Relaxed structures: P21/m ZrS3(001) on P21/c TaON(100)

4 cells of ZrS3(001) on 3 of TaON(100), with [100] along [001]; the film is strained by +3.8% and +0.6% in the plane and −1.5% along its normal. The learned potential PET-MAD placed the film on the substrate, for up to three pairs of terminations. DFT then relaxed up to 6 Å on each side of the interface, with the rest of the substrate held and the rest of the film rigid, and the same atoms of each slab alone.

The interface (48 N, 48 O, 72 S, 48 Ta and 24 Zr atoms), relaxed in r2SCAN+rVV10:
240
Lattice="0 5.1739 0 -15.094 0 0 0 0 60.48" pbc="T T F"
O -13.925 0.209 7.787
O -8.894 0.209 7.787
O -3.862 0.209 7.787
O -13.745 2.797 7.787
O -8.714 2.797 7.787
O -3.683 2.797 7.787
Ta -12.937 1.401 8.929
Ta -7.905 1.401 8.929
Ta -2.874 1.401 8.929
Ta -14.736 3.987 8.932
Ta -9.705 3.987 8.932
Ta -4.674 3.987 8.932
N -11.327 0.172 9.52
N -6.296 0.172 9.52
N -1.264 0.172 9.52
N -11.315 2.757 9.522
N -6.283 2.757 9.522
N -1.252 2.757 9.522
N -13.799 0.059 10.274
N -8.768 0.059 10.274
N -3.737 0.059 10.274
N -13.874 2.645 10.275
N -8.843 2.645 10.275
N -3.812 2.645 10.275
Ta -10.34 1.399 10.889
Ta -5.309 1.399 10.889
Ta -0.277 1.399 10.889
Ta -12.301 3.986 10.887
Ta -7.27 3.986 10.887
Ta -2.238 3.986 10.887
O -11.699 2.288 12.015
O -6.667 2.288 12.015
O -1.636 2.288 12.015
O -10.943 4.875 12.014
O -5.911 4.875 12.014
O -0.88 4.875 12.014
O -14.236 1.373 12.667
O -9.205 1.373 12.667
O -4.174 1.373 12.667
O -13.435 3.96 12.666
O -8.403 3.96 12.666
O -3.372 3.96 12.666
Ta -12.803 2.242 13.771
Ta -7.772 2.242 13.771
Ta -2.74 2.242 13.771
Ta -14.869 4.829 13.771
Ta -9.838 4.829 13.771
Ta -4.807 4.829 13.771
N -11.352 0.995 14.502
N -6.321 0.995 14.502
N -1.29 0.995 14.502
N -11.289 3.582 14.502
N -6.257 3.582 14.502
N -1.226 3.582 14.502
N -13.804 0.886 15.062
N -8.773 0.886 15.062
N -3.742 0.886 15.062
N -13.868 3.473 15.062
N -8.837 3.473 15.062
N -3.805 3.473 15.062
Ta -10.287 2.226 15.793
Ta -5.256 2.226 15.793
Ta -0.225 2.226 15.793
Ta -12.354 4.813 15.793
Ta -7.322 4.813 15.793
Ta -2.291 4.813 15.793
O -10.926 0.496 16.917
O -5.895 0.496 16.917
O -0.864 0.496 16.917
O -11.715 3.083 16.917
O -6.683 3.083 16.917
O -1.652 3.083 16.917
O -14.23 2.208 17.535
O -9.199 2.208 17.535
O -4.168 2.208 17.535
O -13.442 4.795 17.535
O -8.411 4.795 17.535
O -3.379 4.795 17.535
Ta -14.869 0.478 18.659
Ta -9.838 0.478 18.659
Ta -4.807 0.478 18.659
Ta -12.803 3.065 18.659
Ta -7.772 3.065 18.659
Ta -2.74 3.065 18.659
N -11.352 1.818 19.39
N -6.321 1.818 19.39
N -1.29 1.818 19.39
N -11.289 4.405 19.39
N -6.257 4.405 19.39
N -1.226 4.405 19.39
N -13.804 1.709 19.95
N -8.773 1.709 19.95
N -3.742 1.709 19.95
N -13.868 4.296 19.95
N -8.837 4.296 19.95
N -3.805 4.296 19.95
Ta -12.354 0.463 20.681
Ta -7.322 0.463 20.681
Ta -2.291 0.463 20.681
Ta -10.287 3.049 20.681
Ta -5.256 3.049 20.681
Ta -0.225 3.049 20.681
O -10.913 1.318 21.788
O -5.889 1.32 21.796
O -0.852 1.319 21.79
O -11.727 3.905 21.789
O -6.689 3.907 21.796
O -1.665 3.906 21.789
O -13.453 0.434 22.437
O -8.417 0.432 22.436
O -3.394 0.435 22.436
O -14.22 3.022 22.436
O -9.185 3.021 22.436
O -4.161 3.019 22.436
Ta -14.829 1.303 23.555
Ta -9.791 1.301 23.55
Ta -4.773 1.302 23.561
Ta -12.845 3.891 23.555
Ta -7.805 3.889 23.561
Ta -2.788 3.891 23.551
N -11.288 0.058 24.155
N -6.263 0.062 24.188
N -1.226 0.058 24.159
N -11.352 2.643 24.156
N -6.316 2.649 24.188
N -1.291 2.647 24.159
N -13.811 2.546 24.925
N -8.778 2.543 24.919
N -3.752 2.546 24.924
N -13.862 5.133 24.929
N -8.825 5.132 24.923
N -3.802 5.132 24.917
Ta -12.215 1.337 25.505
Ta -7.192 1.338 25.54
Ta -2.17 1.333 25.503
Ta -10.408 3.915 25.498
Ta -5.384 3.921 25.539
Ta -0.364 3.917 25.507
O -11.157 2.449 26.633
O -1.122 2.441 26.634
O -11.444 5.04 26.623
O -1.449 5.02 26.623
O -6.158 2.463 26.67
O -6.418 5.051 26.668
S -8.197 0.947 29.193
S -4.338 0.973 29.243
S -8.202 4.053 29.237
S -4.346 4.08 29.169
S -0.573 0.944 29.337
S -11.985 0.95 29.34
S -0.543 4.052 29.334
S -11.96 4.058 29.352
Zr -6.27 5.095 30.73
Zr -10.062 5.101 30.807
Zr -2.474 5.083 30.796
Zr -13.814 5.091 30.884
S -13.816 2.504 31.739
S -10.039 2.509 31.708
S -6.268 2.506 31.675
S -2.497 2.501 31.703
S -8.131 5.098 32.602
S -4.402 5.088 32.597
S -11.903 5.095 32.681
S -0.637 5.091 32.674
Zr -11.928 2.505 33.541
Zr -8.155 2.505 33.541
Zr -4.381 2.505 33.541
Zr -0.608 2.505 33.541
S -13.816 1.484 35.08
S -10.042 1.484 35.08
S -6.269 1.484 35.08
S -2.495 1.484 35.08
S -13.815 3.545 35.059
S -10.042 3.545 35.059
S -6.268 3.545 35.059
S -2.495 3.545 35.059
S -11.929 2.881 38.092
S -8.155 2.881 38.092
S -4.382 2.881 38.092
S -0.608 2.881 38.092
S -11.929 4.942 38.073
S -8.156 4.942 38.073
S -4.382 4.942 38.073
S -0.609 4.942 38.073
Zr -13.815 3.92 39.612
Zr -10.042 3.92 39.612
Zr -6.268 3.92 39.612
Zr -2.495 3.92 39.612
S -13.816 1.332 40.516
S -10.042 1.332 40.516
S -6.269 1.332 40.516
S -2.495 1.332 40.516
S -11.929 3.921 41.447
S -8.155 3.921 41.447
S -4.382 3.921 41.447
S -0.608 3.921 41.447
Zr -11.928 1.333 42.352
Zr -8.155 1.333 42.352
Zr -4.381 1.333 42.352
Zr -0.608 1.333 42.352
S -13.816 0.311 43.891
S -10.042 0.311 43.891
S -6.269 0.311 43.891
S -2.495 0.311 43.891
S -13.815 2.372 43.87
S -10.042 2.372 43.87
S -6.268 2.372 43.87
S -2.495 2.372 43.87
S -11.929 1.708 46.903
S -8.155 1.708 46.903
S -4.382 1.708 46.903
S -0.608 1.708 46.903
S -11.929 3.769 46.884
S -8.156 3.769 46.884
S -4.382 3.769 46.884
S -0.609 3.769 46.884
Zr -13.815 2.747 48.423
Zr -10.042 2.747 48.423
Zr -6.268 2.747 48.423
Zr -2.495 2.747 48.423
S -13.817 0.159 49.342
S -10.043 0.159 49.342
S -6.269 0.159 49.342
S -2.496 0.159 49.342
S -11.929 2.751 50.25
S -8.155 2.751 50.25
S -4.382 2.751 50.25
S -0.608 2.751 50.25
Zr -11.93 0.164 51.171
Zr -8.157 0.164 51.171
Zr -4.383 0.164 51.171
Zr -0.61 0.164 51.171
S -13.822 1.193 52.697
S -10.048 1.193 52.697
S -6.275 1.193 52.697
S -2.501 1.193 52.697
S -13.816 4.308 52.705
S -10.042 4.308 52.705
S -6.269 4.308 52.705
S -2.495 4.308 52.705

The strained slab of P21/m ZrS3(001) alone (72 S and 24 Zr atoms), relaxed in r2SCAN+rVV10:
96
Lattice="0 5.1739 0 -15.094 0 0 0 0 38.4" pbc="T T F"
S -11.93 0.956 7.489
S -8.156 0.955 7.489
S -4.383 0.956 7.489
S -0.609 0.955 7.489
S -11.925 4.061 7.486
S -8.152 4.061 7.486
S -4.378 4.061 7.486
S -0.605 4.061 7.486
Zr -13.814 5.094 9.02
Zr -10.041 5.094 9.02
Zr -6.267 5.094 9.02
Zr -2.494 5.094 9.02
S -13.814 2.506 9.925
S -10.04 2.506 9.925
S -6.267 2.506 9.925
S -2.493 2.506 9.925
S -11.927 5.094 10.855
S -8.154 5.094 10.855
S -4.38 5.094 10.855
S -0.607 5.094 10.855
Zr -11.927 2.506 11.759
Zr -8.153 2.506 11.759
Zr -4.38 2.506 11.759
Zr -0.606 2.506 11.759
S -13.814 1.485 13.298
S -10.041 1.485 13.298
S -6.267 1.485 13.298
S -2.494 1.485 13.298
S -13.814 3.546 13.277
S -10.04 3.546 13.277
S -6.267 3.546 13.277
S -2.493 3.546 13.277
S -11.927 2.881 16.31
S -8.154 2.881 16.31
S -4.38 2.881 16.31
S -0.607 2.881 16.31
S -11.928 4.942 16.291
S -8.154 4.942 16.291
S -4.381 4.942 16.291
S -0.607 4.942 16.291
Zr -13.814 3.921 17.83
Zr -10.04 3.921 17.83
Zr -6.267 3.921 17.83
Zr -2.493 3.921 17.83
S -13.814 1.332 18.734
S -10.04 1.332 18.734
S -6.267 1.332 18.734
S -2.493 1.332 18.734
S -11.927 3.922 19.666
S -8.153 3.922 19.666
S -4.38 3.922 19.666
S -0.607 3.922 19.666
Zr -11.927 1.333 20.57
Zr -8.153 1.333 20.57
Zr -4.38 1.333 20.57
Zr -0.606 1.333 20.57
S -13.814 0.312 22.109
S -10.041 0.312 22.109
S -6.267 0.312 22.109
S -2.494 0.312 22.109
S -13.814 2.373 22.088
S -10.04 2.373 22.088
S -6.267 2.373 22.088
S -2.493 2.373 22.088
S -11.927 1.709 25.121
S -8.154 1.709 25.121
S -4.38 1.709 25.121
S -0.607 1.709 25.121
S -11.928 3.77 25.102
S -8.154 3.77 25.102
S -4.381 3.77 25.102
S -0.607 3.77 25.102
Zr -13.814 2.748 26.641
Zr -10.04 2.748 26.641
Zr -6.267 2.748 26.641
Zr -2.493 2.748 26.641
S -13.815 0.159 27.56
S -10.041 0.159 27.56
S -6.268 0.159 27.56
S -2.494 0.159 27.56
S -11.927 2.752 28.468
S -8.154 2.752 28.468
S -4.38 2.752 28.468
S -0.607 2.752 28.468
Zr -11.928 0.165 29.389
Zr -8.155 0.165 29.389
Zr -4.381 0.165 29.389
Zr -0.608 0.165 29.389
S -13.82 1.194 30.916
S -10.047 1.194 30.916
S -6.273 1.194 30.916
S -2.5 1.194 30.916
S -13.814 4.308 30.923
S -10.04 4.308 30.923
S -6.267 4.308 30.923
S -2.493 4.308 30.923
